Relaxed structures from a DFT study of these cases:
- MoOF4 adsorbed on a full inhibitor layer of acetylacetone (enol) (bound by Hacac → C5H7O2* + ½ H2; 3.4 per nm²) on bare TiN(100)
- the reaction MoOF4 → MoOF3* + F* at a full inhibitor layer of acetylacetone (enol) (bound by Hacac → C5H7O2* + ½ H2; 3.4 per nm²) on bare TiN(100)
- the reaction [C5H7O2]* + MoOF4 → F* + [C5H7O2]MoOF3* at a full inhibitor layer of acetylacetone (enol) (bound by Hacac → C5H7O2* + ½ H2; 3.4 per nm²) on bare TiN(100)
- MoOF4 adsorbed on a full inhibitor layer of acetylacetone (enol) (bound by Hacac → C5H7O2* + ½ H2; 3.4 per nm²), less one molecule per cell, on bare TiN(100)
- the reaction MoOF4 → MoOF3* + F* at a full inhibitor layer of acetylacetone (enol) (bound by Hacac → C5H7O2* + ½ H2; 3.4 per nm²), less one molecule per cell, on bare TiN(100)

They can include metastable forms and reference structures, such as a clean host or a free molecule. Learned potentials proposed many of the starting structures, and made any amorphous part.

A slab (C30F4H42MoN80O13Ti80), relaxed in r2SCAN+rVV10 with the first 80 atoms held:
250
Lattice="13.3585 0 0 0 13.3585 0 0 0 27.5" pbc="T T F"
N 0 0 6
N 6.679 0 6
Ti 4.676 0.668 6
Ti 11.355 0.668 6
N 2.672 1.336 6
N 9.351 1.336 6
Ti 0.668 2.004 6
Ti 7.347 2.004 6
N 5.343 2.672 6
N 12.023 2.672 6
Ti 3.34 3.34 6
Ti 10.019 3.34 6
N 1.336 4.008 6
N 8.015 4.008 6
Ti 6.011 4.676 6
Ti 12.691 4.676 6
N 4.008 5.343 6
N 10.687 5.343 6
Ti 2.004 6.011 6
Ti 8.683 6.011 6
N 0 6.679 6
N 6.679 6.679 6
Ti 4.676 7.347 6
Ti 11.355 7.347 6
N 2.672 8.015 6
N 9.351 8.015 6
Ti 0.668 8.683 6
Ti 7.347 8.683 6
N 5.343 9.351 6
N 12.023 9.351 6
Ti 3.34 10.019 6
Ti 10.019 10.019 6
N 1.336 10.687 6
N 8.015 10.687 6
Ti 6.011 11.355 6
Ti 12.691 11.355 6
N 4.008 12.023 6
N 10.687 12.023 6
Ti 2.004 12.691 6
Ti 8.683 12.691 6
Ti 0 0 8.112
Ti 6.679 0 8.112
N 4.676 0.668 8.112
N 11.355 0.668 8.112
Ti 2.672 1.336 8.112
Ti 9.351 1.336 8.112
N 0.668 2.004 8.112
N 7.347 2.004 8.112
Ti 5.343 2.672 8.112
Ti 12.023 2.672 8.112
N 3.34 3.34 8.112
N 10.019 3.34 8.112
Ti 1.336 4.008 8.112
Ti 8.015 4.008 8.112
N 6.011 4.676 8.112
N 12.691 4.676 8.112
Ti 4.008 5.343 8.112
Ti 10.687 5.343 8.112
N 2.004 6.011 8.112
N 8.683 6.011 8.112
Ti 0 6.679 8.112
Ti 6.679 6.679 8.112
N 4.676 7.347 8.112
N 11.355 7.347 8.112
Ti 2.672 8.015 8.112
Ti 9.351 8.015 8.112
N 0.668 8.683 8.112
N 7.347 8.683 8.112
Ti 5.343 9.351 8.112
Ti 12.023 9.351 8.112
N 3.34 10.019 8.112
N 10.019 10.019 8.112
Ti 1.336 10.687 8.112
Ti 8.015 10.687 8.112
N 6.011 11.355 8.112
N 12.691 11.355 8.112
Ti 4.008 12.023 8.112
Ti 10.687 12.023 8.112
N 2.004 12.691 8.112
N 8.683 12.691 8.112
N -0.001 0.002 10.241
N 6.678 0.002 10.242
Ti 4.64 0.657 10.22
Ti 11.319 0.658 10.219
Ti 0.702 2.003 10.227
Ti 7.381 2.003 10.227
N 5.343 2.672 10.238
N 12.023 2.672 10.237
Ti 3.309 3.336 10.23
Ti 9.987 3.336 10.23
Ti 6.047 4.686 10.215
Ti 12.725 4.686 10.215
N 4.009 5.341 10.241
N 10.688 5.341 10.24
Ti 1.982 6.022 10.223
Ti 8.661 6.021 10.223
Ti 4.672 7.353 10.23
Ti 11.35 7.353 10.231
Ti 0.696 8.668 10.223
Ti 7.375 8.667 10.223
N 5.344 9.351 10.242
N 12.023 9.351 10.241
Ti 3.313 10.038 10.225
Ti 9.992 10.037 10.224
Ti 6.017 11.349 10.232
Ti 12.697 11.349 10.231
Ti 2.027 12.683 10.227
Ti 8.706 12.682 10.227
N 2.673 1.334 10.269
N 9.352 1.333 10.269
N 1.336 4.011 10.258
N 8.015 4.01 10.26
N 6.671 6.685 10.26
N 13.351 6.685 10.259
N 2.679 8.016 10.262
N 9.358 8.015 10.262
N 1.33 10.687 10.263
N 8.009 10.687 10.264
N 4.016 12.018 10.263
N 10.695 12.018 10.262
Ti 5.339 2.673 12.208
Ti 12.019 2.673 12.207
Ti 4.006 5.352 12.22
Ti 10.686 5.351 12.219
Ti 12.023 9.35 12.221
Ti 5.344 9.35 12.222
Ti 6.68 13.35 12.219
Ti 0 13.351 12.218
N 4.702 0.676 12.321
N 11.381 0.675 12.321
N 0.654 1.997 12.339
N 7.334 1.995 12.336
N 5.985 4.671 12.304
N 12.664 4.671 12.305
N 2.019 6.009 12.299
N 8.697 6.008 12.299
N 4.672 7.346 12.326
N 11.351 7.346 12.326
N 0.656 8.686 12.291
N 7.335 8.685 12.29
N 3.354 10.013 12.297
N 10.033 10.012 12.295
N 6.015 11.353 12.327
N 12.694 11.354 12.326
N 1.99 12.693 12.303
N 8.669 12.692 12.302
Ti 2.675 1.334 12.437
Ti 9.353 1.334 12.435
N 3.357 3.352 12.358
N 10.035 3.352 12.358
Ti 1.342 4.004 12.393
Ti 8.02 4.002 12.401
Ti 0.006 6.675 12.403
Ti 6.684 6.675 12.41
Ti 2.677 8.018 12.427
Ti 9.357 8.016 12.429
Ti 1.336 10.682 12.433
Ti 8.016 10.681 12.437
Ti 4.005 12.025 12.421
Ti 10.685 12.024 12.417
O 2.802 1.244 14.403
O 9.491 1.239 14.4
O 1.089 4.182 14.362
O 7.755 4.153 14.365
O 6.603 6.75 14.385
O 13.28 6.762 14.389
O 2.623 8.041 14.368
O 9.304 8.032 14.368
O 1.349 10.64 14.376
O 8.034 10.626 14.374
O 4.037 12.017 14.37
O 10.716 12.004 14.367
H 5.724 2.149 14.798
H 12.344 2.189 14.906
H 0.687 1.872 15.224
C 0.16 3.947 15.2
C 6.819 3.934 15.201
H 7.351 1.861 15.385
C 3.369 1.294 15.547
C 10.08 1.3 15.531
C 6.484 2.507 15.509
C 13.209 2.51 15.501
C 6.127 6.31 15.48
C 12.808 6.318 15.482
H 3.356 3.42 15.646
H 10.175 3.423 15.573
C 2.315 8.099 15.599
C 8.992 8.088 15.6
C 1.462 10.468 15.63
C 8.146 10.461 15.63
C 4.286 12.321 15.578
C 10.961 12.313 15.574
C 6.098 4.955 15.836
C 12.79 4.96 15.838
H 3.257 6.21 15.947
H 9.927 6.195 15.943
H 4.899 7.997 15.927
H 11.571 7.998 15.928
H 5.489 10.595 15.919
H 12.18 10.598 15.938
H 0.456 12.316 16.026
H 7.172 12.328 16.013
C 4.07 0.233 16.133
C 10.766 0.229 16.119
C 8.517 9.246 16.231
C 1.839 9.257 16.231
C 3.209 2.571 16.319
C 9.979 2.601 16.266
H 1.573 6.269 16.414
H 8.245 6.255 16.416
C 2.501 6.845 16.405
C 9.173 6.832 16.403
C 5.623 7.352 16.429
C 12.295 7.354 16.433
H 6.035 2.406 16.495
H 12.921 2.358 16.54
C 4.76 11.205 16.456
C 11.418 11.187 16.452
C 1.188 11.661 16.499
C 7.875 11.651 16.497
H 10.569 10.519 16.619
H 2.105 12.243 16.618
H 2.185 2.647 16.692
H 8.97 2.74 16.654
H 5.532 4.679 16.718
H 12.199 4.682 16.702
H 6.466 7.992 16.7
H 13.135 7.997 16.711
H 3.907 10.552 16.666
H 8.795 12.218 16.654
H 4.418 0.383 17.148
H 11.083 0.373 17.143
H 10.657 2.644 17.115
H 3.882 2.622 17.171
H 5.191 6.925 17.331
H 11.856 6.924 17.33
H 1.773 9.221 17.312
H 8.443 9.209 17.311
H 9.437 7.045 17.438
H 2.766 7.061 17.44
H 11.788 11.531 17.415
H 5.173 11.567 17.394
H 0.849 11.373 17.493
H 7.503 11.379 17.483
F 8.574 0.798 18.38
F 7.628 3.172 18.459
F 6.22 13.213 18.732
F 5.288 2.227 18.793
Mo 7.014 1.524 19.183
O 7.233 1.559 20.826

A slab (C30F4H42MoN80O13Ti80), relaxed in r2SCAN+rVV10 with the first 80 atoms held:
250
Lattice="13.3585 0 0 0 13.3585 0 0 0 27.5" pbc="T T F"
N 0 0 6
N 6.679 0 6
Ti 4.676 0.668 6
Ti 11.355 0.668 6
N 2.672 1.336 6
N 9.351 1.336 6
Ti 0.668 2.004 6
Ti 7.347 2.004 6
N 5.343 2.672 6
N 12.023 2.672 6
Ti 3.34 3.34 6
Ti 10.019 3.34 6
N 1.336 4.008 6
N 8.015 4.008 6
Ti 6.011 4.676 6
Ti 12.691 4.676 6
N 4.008 5.343 6
N 10.687 5.343 6
Ti 2.004 6.011 6
Ti 8.683 6.011 6
N 0 6.679 6
N 6.679 6.679 6
Ti 4.676 7.347 6
Ti 11.355 7.347 6
N 2.672 8.015 6
N 9.351 8.015 6
Ti 0.668 8.683 6
Ti 7.347 8.683 6
N 5.343 9.351 6
N 12.023 9.351 6
Ti 3.34 10.019 6
Ti 10.019 10.019 6
N 1.336 10.687 6
N 8.015 10.687 6
Ti 6.011 11.355 6
Ti 12.691 11.355 6
N 4.008 12.023 6
N 10.687 12.023 6
Ti 2.004 12.691 6
Ti 8.683 12.691 6
Ti 0 0 8.112
Ti 6.679 0 8.112
N 4.676 0.668 8.112
N 11.355 0.668 8.112
Ti 2.672 1.336 8.112
Ti 9.351 1.336 8.112
N 0.668 2.004 8.112
N 7.347 2.004 8.112
Ti 5.343 2.672 8.112
Ti 12.023 2.672 8.112
N 3.34 3.34 8.112
N 10.019 3.34 8.112
Ti 1.336 4.008 8.112
Ti 8.015 4.008 8.112
N 6.011 4.676 8.112
N 12.691 4.676 8.112
Ti 4.008 5.343 8.112
Ti 10.687 5.343 8.112
N 2.004 6.011 8.112
N 8.683 6.011 8.112
Ti 0 6.679 8.112
Ti 6.679 6.679 8.112
N 4.676 7.347 8.112
N 11.355 7.347 8.112
Ti 2.672 8.015 8.112
Ti 9.351 8.015 8.112
N 0.668 8.683 8.112
N 7.347 8.683 8.112
Ti 5.343 9.351 8.112
Ti 12.023 9.351 8.112
N 3.34 10.019 8.112
N 10.019 10.019 8.112
Ti 1.336 10.687 8.112
Ti 8.015 10.687 8.112
N 6.011 11.355 8.112
N 12.691 11.355 8.112
Ti 4.008 12.023 8.112
Ti 10.687 12.023 8.112
N 2.004 12.691 8.112
N 8.683 12.691 8.112
N 6.677 0.003 10.241
Ti 11.345 0.649 10.226
Ti 4.639 0.654 10.224
Ti 0.691 1.975 10.23
Ti 7.376 2.004 10.227
N 5.341 2.671 10.237
N 12.022 2.672 10.239
Ti 3.303 3.337 10.229
Ti 9.983 3.332 10.228
Ti 6.049 4.685 10.215
Ti 12.73 4.686 10.214
N 4.01 5.339 10.237
N 10.689 5.338 10.237
Ti 1.982 6.025 10.214
Ti 8.661 6.023 10.22
Ti 11.349 7.348 10.225
Ti 4.674 7.352 10.225
Ti 0.694 8.667 10.217
Ti 7.373 8.669 10.224
N 5.344 9.353 10.24
N 12.023 9.357 10.242
Ti 3.315 10.041 10.224
Ti 9.99 10.037 10.223
Ti 6.022 11.35 10.235
Ti 12.705 11.375 10.231
Ti 2 12.691 10.237
Ti 8.703 12.689 10.229
N 13.357 0.001 10.265
N 2.673 1.333 10.271
N 9.357 1.332 10.273
N 1.333 4.003 10.262
N 8.015 4.01 10.258
N 6.673 6.685 10.259
N 13.35 6.685 10.254
N 2.68 8.017 10.256
N 9.358 8.017 10.258
N 1.33 10.686 10.266
N 8.01 10.688 10.266
N 4.009 12.02 10.267
N 10.694 12.017 10.261
Ti 5.342 2.673 12.205
Ti 12.021 2.67 12.205
Ti 4.01 5.348 12.212
Ti 10.689 5.351 12.214
Ti 12.018 9.343 12.213
Ti 5.343 9.352 12.221
Ti 6.681 13.352 12.219
N 4.699 0.68 12.327
N 11.368 0.68 12.293
N 0.654 2.008 12.323
N 7.335 1.998 12.348
N 5.985 4.671 12.314
N 12.661 4.674 12.306
N 2.017 6.005 12.282
N 8.698 6.011 12.291
N 4.679 7.344 12.315
N 11.354 7.346 12.32
N 0.657 8.679 12.277
N 7.336 8.687 12.294
N 3.358 10.011 12.298
N 10.033 10.012 12.295
N 12.691 11.336 12.31
N 6.008 11.357 12.344
N 1.995 12.685 12.292
N 8.667 12.696 12.306
Ti 2.667 1.342 12.423
Ti 9.346 1.345 12.441
N 3.352 3.351 12.359
N 10.037 3.354 12.353
Ti 1.34 4.022 12.406
Ti 8.021 4.01 12.396
Ti 0.004 6.683 12.399
Ti 6.683 6.678 12.409
Ti 2.685 8.005 12.412
Ti 9.356 8.016 12.42
Ti 1.338 10.661 12.44
Ti 8.014 10.678 12.436
Ti 4.004 12.028 12.407
Ti 10.675 12.026 12.405
Ti 0 13.344 12.496
O 2.685 7.945 14.336
F 13.347 13.329 14.307
O 2.81 1.216 14.415
O 9.515 1.283 14.412
O 1.088 4.218 14.353
O 7.825 4.194 14.359
O 6.616 6.757 14.39
O 13.299 6.802 14.376
O 9.332 8.024 14.355
O 1.4 10.502 14.364
O 8.058 10.629 14.388
O 10.688 12.043 14.352
O 3.983 12.078 14.397
H 5.927 2.165 15.067
H 12.519 2.189 15.069
H 3.877 3.49 15.085
C 0.223 4.016 15.27
C 6.988 3.982 15.294
C 3.535 1.426 15.435
H 7.616 1.943 15.437
H 0.838 1.973 15.449
C 10.157 1.34 15.519
C 6.242 6.35 15.534
C 12.883 6.398 15.506
C 11.047 12.363 15.523
H 10.244 3.472 15.573
C 2.465 8.014 15.587
C 9.109 8.112 15.603
C 1.603 10.369 15.614
C 8.27 10.484 15.633
C 4.368 12.4 15.552
C 6.75 2.554 15.678
C 13.34 2.602 15.669
H 5.648 10.728 15.75
H 12.34 10.7 15.772
C 3.59 2.843 15.921
C 12.885 5.054 15.905
H 3.485 6.168 15.949
C 6.298 5.009 15.95
H 10.125 6.268 15.973
H 5.032 8.052 15.985
H 11.706 8.123 15.954
H 0.671 12.255 15.996
H 7.414 12.411 16.01
C 10.864 0.28 16.081
C 4.225 0.363 16.095
H 2.584 3.156 16.205
C 2.045 9.183 16.225
C 8.687 9.287 16.237
C 10.088 2.643 16.268
H 1.771 6.132 16.291
H 8.424 6.247 16.374
C 2.667 6.752 16.372
C 9.325 6.865 16.41
C 12.425 7.467 16.45
C 4.955 11.299 16.37
C 11.605 11.255 16.357
C 5.764 7.41 16.479
C 1.362 11.563 16.467
C 8.054 11.684 16.51
H 10.793 10.558 16.586
H 2.31 12.096 16.562
H 6.45 2.443 16.721
H 13.054 2.502 16.714
H 9.095 2.779 16.7
H 6.616 8.049 16.725
H 13.292 8.088 16.694
H 4.141 10.626 16.656
H 9.007 12.177 16.708
H 4.998 0.644 16.808
H 4.257 2.984 16.762
H 12.358 4.806 16.818
H 5.793 4.758 16.875
H 11.304 0.447 17.055
H 10.817 2.684 17.073
H 2.045 9.178 17.308
H 8.682 9.274 17.321
H 5.426 11.645 17.283
H 12.047 11.607 17.285
H 2.85 6.949 17.428
H 5.348 7.001 17.397
H 12.001 7.068 17.368
H 9.542 7.083 17.455
H 1.06 11.298 17.479
H 7.63 11.406 17.474
O 1.6 0.975 17.765
Mo 3.11 0.558 18.335
F 4.52 1.833 18.581
F 3.473 12.074 18.664
F 2.846 0.695 20.202

A slab (C30F4H42MoN80O13Ti80), relaxed in r2SCAN+rVV10 with the first 80 atoms held:
250
Lattice="13.3585 0 0 0 13.3585 0 0 0 27.5" pbc="T T F"
N 0 0 6
N 6.679 0 6
Ti 4.676 0.668 6
Ti 11.355 0.668 6
N 2.672 1.336 6
N 9.351 1.336 6
Ti 0.668 2.004 6
Ti 7.347 2.004 6
N 5.343 2.672 6
N 12.023 2.672 6
Ti 3.34 3.34 6
Ti 10.019 3.34 6
N 1.336 4.008 6
N 8.015 4.008 6
Ti 6.011 4.676 6
Ti 12.691 4.676 6
N 4.008 5.343 6
N 10.687 5.343 6
Ti 2.004 6.011 6
Ti 8.683 6.011 6
N 0 6.679 6
N 6.679 6.679 6
Ti 4.676 7.347 6
Ti 11.355 7.347 6
N 2.672 8.015 6
N 9.351 8.015 6
Ti 0.668 8.683 6
Ti 7.347 8.683 6
N 5.343 9.351 6
N 12.023 9.351 6
Ti 3.34 10.019 6
Ti 10.019 10.019 6
N 1.336 10.687 6
N 8.015 10.687 6
Ti 6.011 11.355 6
Ti 12.691 11.355 6
N 4.008 12.023 6
N 10.687 12.023 6
Ti 2.004 12.691 6
Ti 8.683 12.691 6
Ti 0 0 8.112
Ti 6.679 0 8.112
N 4.676 0.668 8.112
N 11.355 0.668 8.112
Ti 2.672 1.336 8.112
Ti 9.351 1.336 8.112
N 0.668 2.004 8.112
N 7.347 2.004 8.112
Ti 5.343 2.672 8.112
Ti 12.023 2.672 8.112
N 3.34 3.34 8.112
N 10.019 3.34 8.112
Ti 1.336 4.008 8.112
Ti 8.015 4.008 8.112
N 6.011 4.676 8.112
N 12.691 4.676 8.112
Ti 4.008 5.343 8.112
Ti 10.687 5.343 8.112
N 2.004 6.011 8.112
N 8.683 6.011 8.112
Ti 0 6.679 8.112
Ti 6.679 6.679 8.112
N 4.676 7.347 8.112
N 11.355 7.347 8.112
Ti 2.672 8.015 8.112
Ti 9.351 8.015 8.112
N 0.668 8.683 8.112
N 7.347 8.683 8.112
Ti 5.343 9.351 8.112
Ti 12.023 9.351 8.112
N 3.34 10.019 8.112
N 10.019 10.019 8.112
Ti 1.336 10.687 8.112
Ti 8.015 10.687 8.112
N 6.011 11.355 8.112
N 12.691 11.355 8.112
Ti 4.008 12.023 8.112
Ti 10.687 12.023 8.112
N 2.004 12.691 8.112
N 8.683 12.691 8.112
N 6.675 0.005 10.244
Ti 11.352 0.647 10.231
Ti 4.633 0.663 10.221
Ti 0.699 1.977 10.229
Ti 7.365 2.01 10.237
N 5.339 2.671 10.231
N 12.025 2.669 10.241
Ti 3.303 3.323 10.227
Ti 9.979 3.334 10.226
Ti 6.047 4.676 10.219
Ti 12.725 4.682 10.212
N 4.008 5.335 10.234
N 10.686 5.339 10.236
Ti 1.979 6.017 10.206
Ti 8.657 6.018 10.222
N 13.348 6.685 10.248
Ti 4.678 7.352 10.215
Ti 11.345 7.352 10.222
N 2.679 8.014 10.246
Ti 0.69 8.671 10.212
Ti 7.376 8.672 10.223
N 5.344 9.354 10.237
N 12.022 9.36 10.242
Ti 3.311 10.038 10.221
Ti 9.991 10.042 10.228
Ti 6.024 11.351 10.235
Ti 12.71 11.376 10.239
Ti 2.001 12.697 10.241
Ti 8.705 12.688 10.228
N 0.002 0.001 10.269
N 2.671 1.331 10.28
N 9.356 1.332 10.263
N 1.331 4.001 10.264
N 8.013 4.009 10.269
N 6.674 6.684 10.255
N 9.356 8.017 10.259
N 1.332 10.688 10.276
N 8.011 10.69 10.269
N 4.008 12.019 10.267
N 10.697 12.019 10.268
Ti 5.34 2.673 12.226
Ti 12.022 2.669 12.205
Ti 4.012 5.352 12.201
Ti 10.688 5.351 12.209
Ti 12.013 9.349 12.215
Ti 5.343 9.353 12.216
Ti 6.684 13.348 12.223
N 4.693 0.673 12.312
N 11.378 0.683 12.3
N 0.666 2.011 12.331
N 3.337 3.349 12.319
N 10.032 3.353 12.333
N 5.982 4.675 12.316
N 12.657 4.675 12.31
N 2.01 5.998 12.255
N 8.693 6.008 12.296
N 4.682 7.343 12.293
N 11.348 7.349 12.308
N 0.659 8.682 12.268
N 7.337 8.693 12.295
N 3.359 9.999 12.296
N 10.036 10.016 12.305
N 12.7 11.338 12.334
N 2.004 12.687 12.301
N 8.666 12.698 12.307
Ti 9.328 1.36 12.405
N 7.33 1.994 12.36
Ti 1.328 4.038 12.431
Ti 8.005 4.022 12.441
Ti 6.675 6.68 12.41
Ti 13.353 6.693 12.387
Ti 2.68 7.988 12.383
Ti 9.349 8.012 12.42
Ti 8.019 10.677 12.442
N 6.009 11.357 12.351
Ti 3.996 12.027 12.393
Ti 10.678 12.042 12.417
Ti 1.345 10.631 12.463
Ti 0.021 13.344 12.504
Ti 2.681 1.351 12.581
F 0.106 0.008 14.317
O 13.301 6.84 14.324
O 2.75 7.758 14.291
O 2.954 1.297 14.439
O 9.537 1.281 14.367
H 5.515 2.756 14.39
O 7.882 4.117 14.424
O 1.151 4.264 14.365
O 6.641 6.721 14.352
O 9.366 7.992 14.361
O 1.497 10.355 14.403
O 8.134 10.623 14.402
O 3.952 12.029 14.375
O 10.701 12.083 14.385
H 3.941 3.573 14.738
H 11.746 3.172 14.856
C 4.658 2.835 15.094
C 10.466 1.507 15.217
H 10.07 3.622 15.181
C 3.983 1.513 15.282
C 4.613 12.394 15.392
C 10.862 2.934 15.466
C 0.631 4.259 15.532
H 6.092 10.915 15.53
C 11.224 12.525 15.457
C 7.427 4.157 15.614
C 6.511 6.493 15.594
C 13.115 6.599 15.554
C 2.785 7.888 15.553
C 9.398 8.205 15.613
C 1.931 10.246 15.597
C 8.586 10.587 15.593
H 12.726 11.067 15.634
H 0.735 2.137 15.73
C 4.738 0.396 15.776
H 8.209 12.683 15.802
C 11.15 0.499 15.883
H 7.672 2.05 15.859
H 3.971 6.134 15.876
H 11.947 8.352 15.91
H 1.445 12.289 15.933
H 5.108 3.206 16.006
H 10.482 6.404 16.016
H 5.293 8.209 15.952
C 13.318 5.336 16.122
C 5.272 11.292 16.146
C 6.781 5.257 16.194
C 2.489 9.094 16.179
C 9.128 9.446 16.202
H 4.555 10.474 16.242
H 5.643 0.628 16.343
C 0.89 3.036 16.331
H 2.284 5.986 16.333
C 3.138 6.665 16.342
C 11.965 11.522 16.27
C 6.103 7.662 16.437
C 12.725 7.768 16.405
C 8.445 11.826 16.433
C 7.657 2.946 16.479
H 11.176 3.093 16.498
C 9.711 7.022 16.48
H 0.238 8.419 16.503
H 6.949 8.352 16.506
C 1.788 11.425 16.491
H 1.956 3.047 16.579
H 8.817 6.401 16.563
H 11.274 10.727 16.563
H 11.809 0.784 16.693
H 8.635 3.019 16.964
H 2.738 11.638 16.98
H 9.36 12.032 16.986
H 5.62 11.597 17.126
H 6.521 5.158 17.24
H 13.047 5.215 17.164
H 2.66 9.152 17.248
H 7.66 11.692 17.178
H 12.425 11.962 17.151
O 1.991 0.671 17.281
H 6.905 2.868 17.264
H 0.325 2.989 17.259
H 9.31 9.521 17.268
H 1.092 11.209 17.304
H 3.38 6.894 17.379
H 5.806 7.37 17.443
H 12.399 7.471 17.399
H 10.018 7.315 17.483
Mo 3.562 1.042 17.664
F 4.364 2.786 17.765
F 4.479 12.899 18.414
F 3.24 1.479 19.487
